Relaxed structures from a DFT study of these cases:
- a 2-atom Rh cluster on fluorinated α-Al2O3(0001), with 15.3 bridging F per nm²
- a single Rh adatom on fluorinated α-Al2O3(0001), with 15.3 bridging F per nm²
- a 3-atom Rh cluster on fluorinated α-Al2O3(0001), with 15.3 bridging F per nm²
- a 4-atom Rh cluster on fluorinated α-Al2O3(0001), with 15.3 bridging F per nm²
- a 5-atom Rh cluster on fluorinated α-Al2O3(0001), with 15.3 bridging F per nm²
- a 6-atom Rh cluster on fluorinated α-Al2O3(0001), with 15.3 bridging F per nm²

They can include metastable forms and reference structures, such as a clean host or a free molecule. Learned potentials proposed many of the starting structures, and made any amorphous part.

A slab (Al42F42O42Rh5, net moment 7 μB), relaxed in r2SCAN+rVV10 with the first 28 atoms held:
131
Lattice="12.5758 0 0 -6.2879 10.891 0 0 0 24.8" pbc="T T F"
F 10.911 0.64 2
F 1.388 1.123 2
F 3.873 1.349 2
F 6.419 2.195 2
F 9.472 2.679 2
F -0.618 2.905 2
F 1.928 3.751 2
F 4.981 4.235 2
F 7.466 4.461 2
F -2.564 5.307 2
F 0.489 5.791 2
F 2.975 6.017 2
F 5.521 6.863 2
F -4.002 7.347 2
F -1.516 7.573 2
F 1.03 8.419 2
F 4.082 8.903 2
F 6.568 9.129 2
F -3.462 9.975 2
F -0.409 10.458 2
F 2.077 10.684 2
Al 5.39 1.037 2.824
Al 0.899 2.593 2.824
Al 8.984 4.149 2.824
Al 4.492 5.705 2.824
Al 0.001 7.261 2.824
Al -4.49 8.817 2.824
Al 3.594 10.373 2.824
Al 2.696 0.519 3.153
Al 10.78 2.075 3.152
Al 6.289 3.63 3.152
Al 1.797 5.186 3.152
Al -2.694 6.742 3.152
Al 5.391 8.298 3.152
Al 0.899 9.854 3.152
O 4.28 0.076 4.066
O 6.778 0.556 4.066
O 9.605 0.923 4.066
O -0.212 1.631 4.066
O 2.287 2.111 4.066
O 5.113 2.479 4.066
O 7.872 3.188 4.065
O 10.371 3.667 4.065
O 0.622 4.035 4.065
O 3.382 4.744 4.065
O 5.88 5.224 4.066
O 8.705 5.592 4.065
O -1.11 6.3 4.065
O 1.389 6.78 4.064
O 4.216 7.148 4.066
O 6.975 7.856 4.066
O -3.103 8.336 4.066
O -0.275 8.704 4.066
O 2.484 9.412 4.066
O 4.982 9.892 4.067
O -4.768 10.259 4.066
Al 0.002 0.001 4.88
Al 8.085 1.556 4.881
Al 3.594 3.112 4.882
Al -0.898 4.668 4.884
Al 7.187 6.224 4.88
Al 2.696 7.779 4.878
Al -1.795 9.335 4.882
Al 5.389 1.037 5.427
Al 0.899 2.595 5.425
Al 8.983 4.149 5.424
Al 4.494 5.704 5.425
Al 0 7.26 5.425
Al -4.49 8.817 5.426
Al 3.594 10.373 5.425
O 8.362 0.11 6.243
O 11.189 0.483 6.244
O 1.111 0.963 6.245
O 3.87 1.668 6.244
O 6.696 2.037 6.243
O 9.193 2.513 6.236
O -0.622 3.222 6.24
O 2.211 3.594 6.237
O 4.707 4.073 6.242
O 7.464 4.78 6.243
O -2.287 5.149 6.235
O 0.216 5.628 6.236
O 2.973 6.338 6.24
O 5.799 6.706 6.243
O 8.298 7.184 6.242
O -1.521 7.897 6.239
O 1.308 8.262 6.242
O 3.808 8.742 6.243
O 6.566 9.448 6.243
O -3.185 9.82 6.243
O -0.684 10.297 6.244
Al 2.696 0.52 7.164
Al 10.775 2.077 7.155
Al 6.289 3.629 7.164
Al 1.799 5.186 7.157
Al -2.693 6.741 7.157
Al 5.392 8.298 7.163
Al 0.899 9.854 7.162
Al 0.001 0 7.476
Al 8.085 1.555 7.478
Al 3.594 3.114 7.478
Al -0.897 4.667 7.485
Al 7.189 6.222 7.477
Al 2.698 7.779 7.472
Al -1.798 9.336 7.478
F 7.058 0.398 8.313
F 9.602 1.238 8.307
F -0.486 1.471 8.32
F 2.562 1.959 8.312
F 5.108 2.799 8.312
F 7.599 3.023 8.311
F -1.949 3.512 8.289
F 0.63 4.34 8.284
F 3.111 4.585 8.309
F 6.16 5.069 8.313
F 8.704 5.911 8.316
F -1.375 6.151 8.28
F 1.67 6.625 8.311
F 4.21 7.467 8.312
F 6.702 7.69 8.313
F -2.833 8.183 8.308
F -0.281 9.021 8.314
F 2.207 9.242 8.317
F 5.262 9.737 8.313
F -4.775 10.582 8.315
F -2.282 10.804 8.313
Rh -0.313 3.026 11.034
Rh 0.021 7.219 11.136
Rh -2.244 6.768 11.35
Rh 0.567 5.083 11.874
Rh -1.798 4.597 12.052

A slab (Al42F42O42Rh5, net moment 5 μB), relaxed in r2SCAN+rVV10 with the first 28 atoms held:
131
Lattice="12.5758 0 0 -6.2879 10.891 0 0 0 24.8" pbc="T T F"
F 10.911 0.64 2
F 1.388 1.123 2
F 3.873 1.349 2
F 6.419 2.195 2
F 9.472 2.679 2
F -0.618 2.905 2
F 1.928 3.751 2
F 4.981 4.235 2
F 7.466 4.461 2
F -2.564 5.307 2
F 0.489 5.791 2
F 2.975 6.017 2
F 5.521 6.863 2
F -4.002 7.347 2
F -1.516 7.573 2
F 1.03 8.419 2
F 4.082 8.903 2
F 6.568 9.129 2
F -3.462 9.975 2
F -0.409 10.458 2
F 2.077 10.684 2
Al 5.39 1.037 2.824
Al 0.899 2.593 2.824
Al 8.984 4.149 2.824
Al 4.492 5.705 2.824
Al 0.001 7.261 2.824
Al -4.49 8.817 2.824
Al 3.594 10.373 2.824
Al 2.696 0.519 3.151
Al 10.78 2.075 3.151
Al 6.288 3.63 3.151
Al 1.797 5.186 3.151
Al -2.693 6.742 3.151
Al 5.391 8.299 3.151
Al 0.899 9.854 3.151
O 4.28 0.076 4.065
O 6.778 0.556 4.064
O 9.605 0.924 4.065
O -0.212 1.632 4.065
O 2.287 2.112 4.064
O 5.112 2.48 4.065
O 7.873 3.188 4.066
O 10.371 3.668 4.065
O 0.621 4.035 4.064
O 3.382 4.744 4.066
O 5.88 5.224 4.066
O 8.706 5.591 4.065
O -1.11 6.3 4.065
O 1.389 6.78 4.065
O 4.215 7.148 4.066
O 6.975 7.856 4.065
O -3.103 8.336 4.065
O -0.276 8.703 4.065
O 2.484 9.411 4.066
O 4.982 9.892 4.066
O -4.768 10.259 4.064
Al 0.002 0.002 4.881
Al 8.085 1.555 4.88
Al 3.592 3.111 4.883
Al -0.898 4.668 4.882
Al 7.187 6.224 4.879
Al 2.695 7.779 4.881
Al -1.795 9.335 4.883
Al 5.389 1.036 5.424
Al 0.899 2.594 5.425
Al 8.984 4.149 5.425
Al 4.491 5.705 5.425
Al 0 7.261 5.425
Al -4.487 8.819 5.424
Al 3.594 10.373 5.426
O 8.363 0.113 6.242
O 11.189 0.483 6.242
O 1.113 0.962 6.241
O 3.872 1.67 6.243
O 6.7 2.035 6.236
O 9.196 2.517 6.242
O -0.622 3.225 6.241
O 2.206 3.593 6.238
O 4.707 4.074 6.241
O 7.461 4.782 6.244
O -2.287 5.151 6.241
O 0.212 5.627 6.239
O 2.974 6.339 6.243
O 5.798 6.705 6.245
O 8.299 7.185 6.24
O -1.519 7.892 6.241
O 1.308 8.264 6.24
O 3.807 8.739 6.244
O 6.567 9.451 6.237
O -3.183 9.818 6.241
O -0.684 10.296 6.241
Al 6.29 3.621 7.144
Al 5.397 8.307 7.148
Al 2.697 0.52 7.165
Al 10.78 2.075 7.164
Al 1.794 5.185 7.161
Al -2.692 6.743 7.166
Al 0.898 9.855 7.165
Al 0.003 0.004 7.478
Al 8.087 1.555 7.477
Al 3.594 3.112 7.483
Al -0.898 4.668 7.478
Al 7.192 6.232 7.475
Al 2.686 7.778 7.477
Al -1.796 9.336 7.479
F 7.056 0.403 8.309
F 9.601 1.242 8.311
F -0.485 1.471 8.311
F 2.563 1.957 8.311
F 5.119 2.793 8.3
F 7.598 3.029 8.305
F -1.93 3.513 8.309
F 0.616 4.35 8.309
F 3.102 4.586 8.296
F 6.156 5.066 8.312
F 8.701 5.909 8.31
F -1.383 6.137 8.31
F 1.652 6.624 8.3
F 4.215 7.473 8.313
F 6.7 7.701 8.302
F -2.826 8.18 8.309
F -0.279 9.022 8.309
F 2.212 9.249 8.311
F 5.258 9.736 8.306
F -4.772 10.576 8.308
F -2.28 10.806 8.309
Rh 5.503 5.022 10.766
Rh 4.401 7.107 10.837
Rh 3.036 5.038 11.52
Rh 5.073 4.726 13.047
Rh 3.993 6.803 13.122

A slab (Al42F42O42Rh5, net moment 5 μB), relaxed in r2SCAN+rVV10 with the first 28 atoms held:
131
Lattice="12.5758 0 0 -6.2879 10.891 0 0 0 24.8" pbc="T T F"
F 10.911 0.64 2
F 1.388 1.123 2
F 3.873 1.349 2
F 6.419 2.195 2
F 9.472 2.679 2
F -0.618 2.905 2
F 1.928 3.751 2
F 4.981 4.235 2
F 7.466 4.461 2
F -2.564 5.307 2
F 0.489 5.791 2
F 2.975 6.017 2
F 5.521 6.863 2
F -4.002 7.347 2
F -1.516 7.573 2
F 1.03 8.419 2
F 4.082 8.903 2
F 6.568 9.129 2
F -3.462 9.975 2
F -0.409 10.458 2
F 2.077 10.684 2
Al 5.39 1.037 2.824
Al 0.899 2.593 2.824
Al 8.984 4.149 2.824
Al 4.492 5.705 2.824
Al 0.001 7.261 2.824
Al -4.49 8.817 2.824
Al 3.594 10.373 2.824
Al 2.696 0.519 3.151
Al 10.78 2.075 3.151
Al 6.289 3.63 3.15
Al 1.797 5.186 3.15
Al -2.694 6.742 3.15
Al 5.391 8.299 3.15
Al 0.899 9.854 3.151
O 4.28 0.076 4.065
O 6.778 0.556 4.065
O 9.604 0.924 4.065
O -0.211 1.632 4.065
O 2.287 2.113 4.066
O 5.113 2.479 4.065
O 7.873 3.188 4.066
O 10.371 3.668 4.065
O 0.622 4.035 4.066
O 3.382 4.744 4.065
O 5.88 5.224 4.065
O 8.706 5.591 4.066
O -1.11 6.3 4.065
O 1.388 6.78 4.065
O 4.215 7.147 4.065
O 6.975 7.855 4.065
O -3.103 8.336 4.065
O -0.277 8.703 4.065
O 2.484 9.411 4.066
O 4.981 9.892 4.066
O -4.768 10.259 4.065
Al 0.001 0.001 4.882
Al 8.086 1.555 4.882
Al 3.594 3.111 4.881
Al -0.899 4.668 4.882
Al 7.187 6.224 4.881
Al 2.696 7.779 4.881
Al -1.795 9.335 4.882
Al 5.39 1.036 5.424
Al 0.899 2.593 5.425
Al 8.983 4.149 5.425
Al 4.492 5.705 5.424
Al 0 7.262 5.424
Al -4.489 8.817 5.424
Al 3.594 10.373 5.425
O 8.362 0.114 6.242
O 11.188 0.482 6.242
O 1.112 0.961 6.242
O 3.87 1.667 6.241
O 6.697 2.036 6.24
O 9.197 2.517 6.242
O -0.621 3.224 6.242
O 2.206 3.593 6.244
O 4.705 4.072 6.241
O 7.463 4.781 6.244
O -2.285 5.149 6.242
O 0.212 5.629 6.239
O 2.972 6.336 6.241
O 5.8 6.706 6.24
O 8.3 7.185 6.241
O -1.519 7.892 6.241
O 1.307 8.262 6.241
O 3.806 8.74 6.244
O 6.566 9.45 6.239
O -3.184 9.817 6.242
O -0.684 10.296 6.242
Al 2.694 0.517 7.166
Al 10.78 2.075 7.165
Al 6.29 3.625 7.157
Al 1.792 5.188 7.157
Al -2.692 6.742 7.166
Al 5.395 8.302 7.157
Al 0.898 9.856 7.166
Al -0.001 0 7.478
Al 8.086 1.557 7.478
Al 3.595 3.104 7.477
Al -0.897 4.667 7.478
Al 7.193 6.229 7.478
Al 2.689 7.782 7.477
Al -1.796 9.335 7.478
F 7.054 0.403 8.311
F 9.6 1.242 8.312
F -0.485 1.469 8.312
F 2.561 1.955 8.311
F 5.112 2.797 8.307
F 7.599 3.03 8.307
F -1.927 3.513 8.312
F 0.621 4.351 8.307
F 3.115 4.585 8.305
F 6.147 5.073 8.302
F 8.705 5.907 8.311
F -1.38 6.137 8.311
F 1.664 6.622 8.307
F 4.213 7.455 8.302
F 6.702 7.698 8.305
F -2.825 8.18 8.311
F -0.28 9.021 8.311
F 2.211 9.251 8.311
F 5.255 9.734 8.307
F -4.774 10.574 8.311
F -2.282 10.805 8.311
Rh 4.5 5.715 10.292
Rh 6.196 5.504 12.218
Rh 4.83 7.403 12.208
Rh 4.297 4.136 12.305
Rh 2.929 6.039 12.296

A slab (Al42F42O42Rh5, net moment 7 μB), relaxed in PBEsol with the first 28 atoms held:
131
Lattice="12.5758 0 0 -6.2879 10.891 0 0 0 24.8" pbc="T T F"
F 10.911 0.64 2
F 1.388 1.123 2
F 3.873 1.349 2
F 6.419 2.195 2
F 9.472 2.679 2
F -0.618 2.905 2
F 1.928 3.751 2
F 4.981 4.235 2
F 7.466 4.461 2
F -2.564 5.307 2
F 0.489 5.791 2
F 2.975 6.017 2
F 5.521 6.863 2
F -4.002 7.347 2
F -1.516 7.573 2
F 1.03 8.419 2
F 4.082 8.903 2
F 6.568 9.129 2
F -3.462 9.975 2
F -0.409 10.458 2
F 2.077 10.684 2
Al 5.39 1.037 2.824
Al 0.899 2.593 2.824
Al 8.984 4.149 2.824
Al 4.492 5.705 2.824
Al 0.001 7.261 2.824
Al -4.49 8.817 2.824
Al 3.594 10.373 2.824
Al 2.696 0.519 3.168
Al 10.78 2.075 3.168
Al 6.289 3.63 3.167
Al 1.797 5.186 3.168
Al -2.693 6.742 3.168
Al 5.391 8.298 3.167
Al 0.899 9.854 3.168
O 4.281 0.077 4.08
O 6.777 0.555 4.08
O 9.606 0.923 4.08
O -0.211 1.633 4.08
O 2.286 2.111 4.079
O 5.114 2.478 4.079
O 7.873 3.189 4.079
O 10.37 3.668 4.08
O 0.622 4.035 4.08
O 3.382 4.745 4.079
O 5.879 5.224 4.079
O 8.707 5.59 4.079
O -1.109 6.301 4.08
O 1.387 6.779 4.079
O 4.216 7.147 4.079
O 6.975 7.857 4.079
O -3.104 8.335 4.079
O -0.275 8.702 4.08
O 2.484 9.412 4.08
O 4.981 9.891 4.08
O -4.766 10.258 4.08
Al 0.001 0 4.903
Al 8.085 1.556 4.903
Al 3.594 3.112 4.903
Al -0.898 4.668 4.909
Al 7.188 6.224 4.902
Al 2.696 7.779 4.902
Al -1.795 9.335 4.904
Al 5.391 1.037 5.439
Al 0.899 2.595 5.439
Al 8.985 4.149 5.439
Al 4.493 5.705 5.439
Al 0 7.26 5.44
Al -4.49 8.817 5.439
Al 3.594 10.373 5.439
O 8.361 0.112 6.265
O 11.19 0.484 6.266
O 1.113 0.96 6.265
O 3.87 1.669 6.265
O 6.699 2.039 6.264
O 9.197 2.515 6.264
O -0.622 3.225 6.267
O 2.209 3.595 6.262
O 4.707 4.071 6.264
O 7.462 4.78 6.264
O -2.284 5.151 6.265
O 0.216 5.627 6.265
O 2.971 6.337 6.263
O 5.8 6.707 6.265
O 8.299 7.183 6.263
O -1.521 7.894 6.265
O 1.308 8.263 6.265
O 3.808 8.74 6.266
O 6.564 9.448 6.265
O -3.183 9.82 6.264
O -0.684 10.295 6.266
Al 2.696 0.519 7.19
Al 10.78 2.076 7.19
Al 6.289 3.63 7.19
Al 1.798 5.186 7.19
Al -2.693 6.741 7.193
Al 5.391 8.298 7.19
Al 0.899 9.854 7.189
Al 0.001 0 7.504
Al 8.086 1.556 7.506
Al 3.594 3.112 7.505
Al -0.897 4.668 7.519
Al 7.187 6.223 7.503
Al 2.696 7.779 7.504
Al -1.797 9.335 7.507
F 9.602 1.238 8.35
F -1.935 3.509 8.347
F 0.627 4.346 8.344
F 3.112 4.584 8.348
F -1.38 6.146 8.344
F -2.834 8.183 8.348
F 7.056 0.4 8.352
F -0.484 1.468 8.356
F 2.564 1.957 8.351
F 5.111 2.797 8.35
F 7.599 3.026 8.351
F 6.156 5.068 8.35
F 8.701 5.91 8.351
F 1.668 6.625 8.352
F 4.212 7.466 8.352
F 6.701 7.693 8.352
F -0.28 9.023 8.354
F 2.209 9.248 8.353
F 5.26 9.735 8.352
F -4.771 10.578 8.352
F -2.281 10.806 8.351
Rh -0.226 3.13 11.671
Rh -0.4 7.426 11.798
Rh -2.589 6.701 12.062
Rh 0.4 5.324 12.325
Rh -1.866 4.574 12.593

A slab (Al42F42O42Rh5, net moment 7 μB), relaxed in rev-vdW-DF2 with the first 28 atoms held:
131
Lattice="12.5758 0 0 -6.2879 10.891 0 0 0 24.8" pbc="T T F"
F 10.911 0.64 2
F 1.388 1.123 2
F 3.873 1.349 2
F 6.419 2.195 2
F 9.472 2.679 2
F -0.618 2.905 2
F 1.928 3.751 2
F 4.981 4.235 2
F 7.466 4.461 2
F -2.564 5.307 2
F 0.489 5.791 2
F 2.975 6.017 2
F 5.521 6.863 2
F -4.002 7.347 2
F -1.516 7.573 2
F 1.03 8.419 2
F 4.082 8.903 2
F 6.568 9.129 2
F -3.462 9.975 2
F -0.409 10.458 2
F 2.077 10.684 2
Al 5.39 1.037 2.824
Al 0.899 2.593 2.824
Al 8.984 4.149 2.824
Al 4.492 5.705 2.824
Al 0.001 7.261 2.824
Al -4.49 8.817 2.824
Al 3.594 10.373 2.824
Al 2.696 0.519 3.177
Al 10.78 2.075 3.176
Al 6.289 3.63 3.176
Al 1.797 5.186 3.176
Al -2.694 6.742 3.176
Al 5.391 8.298 3.176
Al 0.899 9.854 3.176
O 4.279 0.076 4.091
O 6.778 0.555 4.091
O 9.605 0.924 4.091
O -0.212 1.632 4.09
O 2.287 2.111 4.09
O 5.114 2.48 4.091
O 7.872 3.188 4.09
O 10.371 3.667 4.09
O 0.622 4.035 4.09
O 3.381 4.744 4.09
O 5.88 5.224 4.09
O 8.706 5.592 4.089
O -1.11 6.3 4.09
O 1.389 6.779 4.089
O 4.216 7.148 4.09
O 6.974 7.856 4.09
O -3.103 8.336 4.09
O -0.275 8.704 4.09
O 2.483 9.412 4.09
O 4.982 9.891 4.091
O -4.767 10.259 4.091
Al 0.001 0.001 4.917
Al 8.085 1.556 4.918
Al 3.593 3.112 4.919
Al -0.898 4.668 4.921
Al 7.187 6.224 4.916
Al 2.695 7.779 4.915
Al -1.795 9.335 4.918
Al 5.39 1.038 5.458
Al 0.899 2.594 5.457
Al 8.983 4.149 5.457
Al 4.493 5.704 5.457
Al 0 7.261 5.457
Al -4.49 8.817 5.457
Al 3.594 10.373 5.457
O 8.36 0.11 6.288
O 11.189 0.485 6.288
O 1.114 0.96 6.287
O 3.868 1.668 6.288
O 6.697 2.04 6.288
O 9.197 2.514 6.284
O -0.624 3.223 6.286
O 2.209 3.596 6.283
O 4.709 4.071 6.286
O 7.461 4.779 6.286
O -2.286 5.151 6.282
O 0.216 5.627 6.282
O 2.97 6.336 6.284
O 5.799 6.708 6.287
O 8.3 7.183 6.284
O -1.523 7.894 6.284
O 1.308 8.265 6.286
O 3.81 8.74 6.287
O 6.563 9.447 6.287
O -3.185 9.821 6.287
O -0.683 10.296 6.288
Al 2.696 0.52 7.217
Al 10.778 2.077 7.213
Al 6.289 3.63 7.217
Al 1.797 5.186 7.212
Al -2.693 6.741 7.211
Al 5.391 8.298 7.216
Al 0.898 9.854 7.215
Al 0.001 -0.001 7.535
Al 8.085 1.556 7.538
Al 3.594 3.113 7.538
Al -0.897 4.668 7.545
Al 7.187 6.223 7.534
Al 2.696 7.779 7.532
Al -1.798 9.335 7.538
F 7.043 0.404 8.383
F 9.604 1.225 8.38
F -0.474 1.477 8.385
F 2.55 1.962 8.381
F 5.112 2.785 8.382
F 7.611 3.035 8.381
F -1.951 3.516 8.37
F 0.629 4.333 8.365
F 3.123 4.595 8.377
F 6.145 5.074 8.381
F 8.704 5.896 8.378
F -1.371 6.156 8.363
F 1.655 6.63 8.379
F 4.213 7.452 8.381
F 6.712 7.701 8.381
F -2.846 8.186 8.378
F -0.278 9.007 8.381
F 2.219 9.254 8.384
F 5.247 9.74 8.382
F -4.77 10.565 8.383
F -2.272 10.814 8.382
Rh 0.032 2.812 11.379
Rh 0.253 7.143 11.48
Rh -2.021 6.63 11.723
Rh 0.851 4.962 12.061
Rh -1.505 4.42 12.28

A slab (Al42F42O42Rh5, net moment 5 μB), relaxed in PBEsol with the first 28 atoms held:
131
Lattice="12.5758 0 0 -6.2879 10.891 0 0 0 24.8" pbc="T T F"
F 10.911 0.64 2
F 1.388 1.123 2
F 3.873 1.349 2
F 6.419 2.195 2
F 9.472 2.679 2
F -0.618 2.905 2
F 1.928 3.751 2
F 4.981 4.235 2
F 7.466 4.461 2
F -2.564 5.307 2
F 0.489 5.791 2
F 2.975 6.017 2
F 5.521 6.863 2
F -4.002 7.347 2
F -1.516 7.573 2
F 1.03 8.419 2
F 4.082 8.903 2
F 6.568 9.129 2
F -3.462 9.975 2
F -0.409 10.458 2
F 2.077 10.684 2
Al 5.39 1.037 2.824
Al 0.899 2.593 2.824
Al 8.984 4.149 2.824
Al 4.492 5.705 2.824
Al 0.001 7.261 2.824
Al -4.49 8.817 2.824
Al 3.594 10.373 2.824
Al 2.696 0.519 3.168
Al 10.78 2.075 3.168
Al 6.288 3.63 3.168
Al 1.797 5.186 3.168
Al -2.694 6.742 3.168
Al 5.39 8.298 3.168
Al 0.899 9.854 3.168
O 4.28 0.077 4.079
O 6.777 0.556 4.079
O 9.606 0.923 4.079
O -0.211 1.633 4.079
O 2.285 2.111 4.079
O 5.114 2.479 4.08
O 7.873 3.19 4.081
O 10.37 3.668 4.079
O 0.623 4.034 4.079
O 3.383 4.745 4.081
O 5.879 5.224 4.081
O 8.707 5.59 4.081
O -1.11 6.301 4.079
O 1.388 6.779 4.08
O 4.216 7.147 4.081
O 6.975 7.856 4.08
O -3.104 8.335 4.079
O -0.276 8.702 4.079
O 2.485 9.413 4.081
O 4.98 9.891 4.081
O -4.767 10.258 4.079
Al 0.002 0.001 4.903
Al 8.085 1.555 4.903
Al 3.591 3.111 4.906
Al -0.897 4.668 4.904
Al 7.188 6.224 4.903
Al 2.695 7.78 4.905
Al -1.795 9.335 4.904
Al 5.389 1.036 5.438
Al 0.899 2.594 5.439
Al 8.984 4.149 5.44
Al 4.491 5.705 5.44
Al 0 7.261 5.439
Al -4.488 8.818 5.438
Al 3.594 10.373 5.44
O 8.361 0.113 6.265
O 11.19 0.484 6.265
O 1.113 0.96 6.264
O 3.869 1.67 6.264
O 6.7 2.036 6.26
O 9.197 2.515 6.264
O -0.624 3.225 6.264
O 2.207 3.594 6.262
O 4.708 4.072 6.265
O 7.46 4.782 6.271
O -2.286 5.152 6.264
O 0.213 5.626 6.263
O 2.971 6.338 6.267
O 5.799 6.707 6.268
O 8.299 7.184 6.264
O -1.521 7.893 6.264
O 1.308 8.264 6.264
O 3.808 8.739 6.27
O 6.566 9.451 6.261
O -3.182 9.819 6.264
O -0.683 10.294 6.263
Al 2.697 0.519 7.192
Al 10.78 2.075 7.191
Al 6.289 3.621 7.178
Al 1.795 5.184 7.191
Al -2.693 6.743 7.192
Al 5.395 8.306 7.18
Al 0.898 9.854 7.191
Al 0.003 0.005 7.508
Al 8.087 1.554 7.507
Al 3.594 3.113 7.513
Al -0.899 4.667 7.508
Al 7.19 6.231 7.509
Al 2.687 7.777 7.511
Al -1.796 9.336 7.508
F 7.054 0.401 8.35
F 2.561 1.956 8.35
F 5.119 2.792 8.344
F 7.6 3.029 8.346
F -1.933 3.512 8.349
F 0.616 4.347 8.349
F 3.105 4.586 8.341
F -1.383 6.139 8.349
F 1.647 6.624 8.342
F 6.704 7.706 8.343
F -2.829 8.18 8.348
F -0.279 9.019 8.349
F 5.256 9.738 8.347
F -4.77 10.575 8.349
F 9.603 1.24 8.351
F -0.485 1.474 8.351
F 6.161 5.066 8.366
F 8.703 5.908 8.35
F 4.213 7.477 8.365
F 2.212 9.252 8.35
F -2.28 10.807 8.35
Rh 5.544 5.051 10.955
Rh 4.445 7.129 11.014
Rh 3.16 5.101 11.881
Rh 5.272 4.846 13.268
Rh 4.184 6.922 13.329

A slab (Al42F42O42Rh5, net moment 5 μB), relaxed in rev-vdW-DF2 with the first 28 atoms held:
131
Lattice="12.5758 0 0 -6.2879 10.891 0 0 0 24.8" pbc="T T F"
F 10.911 0.64 2
F 1.388 1.123 2
F 3.873 1.349 2
F 6.419 2.195 2
F 9.472 2.679 2
F -0.618 2.905 2
F 1.928 3.751 2
F 4.981 4.235 2
F 7.466 4.461 2
F -2.564 5.307 2
F 0.489 5.791 2
F 2.975 6.017 2
F 5.521 6.863 2
F -4.002 7.347 2
F -1.516 7.573 2
F 1.03 8.419 2
F 4.082 8.903 2
F 6.568 9.129 2
F -3.462 9.975 2
F -0.409 10.458 2
F 2.077 10.684 2
Al 5.39 1.037 2.824
Al 0.899 2.593 2.824
Al 8.984 4.149 2.824
Al 4.492 5.705 2.824
Al 0.001 7.261 2.824
Al -4.49 8.817 2.824
Al 3.594 10.373 2.824
Al 2.696 0.519 3.176
Al 10.78 2.075 3.176
Al 6.288 3.63 3.176
Al 1.797 5.186 3.176
Al -2.693 6.742 3.176
Al 5.391 8.299 3.176
Al 0.899 9.854 3.176
O 4.28 0.076 4.09
O 6.778 0.555 4.089
O 9.605 0.924 4.09
O -0.212 1.632 4.09
O 2.287 2.111 4.089
O 5.114 2.48 4.09
O 7.872 3.189 4.091
O 10.371 3.667 4.09
O 0.622 4.036 4.089
O 3.381 4.745 4.09
O 5.88 5.224 4.09
O 8.707 5.592 4.09
O -1.11 6.3 4.09
O 1.389 6.779 4.09
O 4.216 7.148 4.09
O 6.974 7.856 4.09
O -3.103 8.335 4.09
O -0.276 8.703 4.09
O 2.483 9.412 4.091
O 4.982 9.891 4.09
O -4.767 10.259 4.09
Al 0.002 0.001 4.918
Al 8.085 1.555 4.917
Al 3.592 3.111 4.92
Al -0.897 4.668 4.918
Al 7.187 6.224 4.916
Al 2.695 7.78 4.918
Al -1.795 9.335 4.919
Al 5.388 1.036 5.456
Al 0.899 2.593 5.457
Al 8.984 4.149 5.458
Al 4.491 5.705 5.457
Al 0 7.261 5.457
Al -4.488 8.818 5.456
Al 3.594 10.373 5.458
O 8.36 0.112 6.286
O 11.189 0.485 6.287
O 1.115 0.96 6.286
O 3.869 1.668 6.286
O 6.699 2.038 6.282
O 9.198 2.516 6.287
O -0.624 3.224 6.286
O 2.206 3.595 6.282
O 4.709 4.072 6.285
O 7.459 4.78 6.289
O -2.286 5.153 6.286
O 0.215 5.626 6.284
O 2.971 6.338 6.287
O 5.798 6.707 6.288
O 8.301 7.184 6.285
O -1.521 7.891 6.286
O 1.308 8.266 6.285
O 3.81 8.738 6.288
O 6.565 9.45 6.282
O -3.183 9.82 6.286
O -0.682 10.295 6.285
Al 2.697 0.52 7.218
Al 10.78 2.075 7.217
Al 6.289 3.623 7.201
Al 1.795 5.185 7.214
Al -2.692 6.743 7.218
Al 5.395 8.305 7.203
Al 0.898 9.855 7.217
Al 0.002 0.003 7.539
Al 8.087 1.555 7.538
Al 3.594 3.112 7.542
Al -0.898 4.668 7.539
Al 7.191 6.23 7.536
Al 2.687 7.778 7.538
Al -1.795 9.336 7.539
F 7.042 0.407 8.379
F 9.604 1.228 8.381
F -0.474 1.481 8.381
F 2.549 1.961 8.38
F 5.12 2.781 8.372
F 7.609 3.038 8.376
F -1.943 3.517 8.38
F 0.62 4.336 8.379
F 3.117 4.597 8.366
F 6.143 5.072 8.386
F 8.704 5.895 8.38
F -1.372 6.147 8.379
F 1.64 6.629 8.371
F 4.216 7.457 8.384
F 6.712 7.71 8.373
F -2.84 8.184 8.378
F -0.276 9.007 8.379
F 2.223 9.26 8.38
F 5.244 9.74 8.377
F -4.768 10.561 8.379
F -2.27 10.816 8.38
Rh 5.5 5.017 10.997
Rh 4.394 7.121 11.063
Rh 3.041 5.052 11.803
Rh 5.105 4.745 13.306
Rh 4.015 6.843 13.375
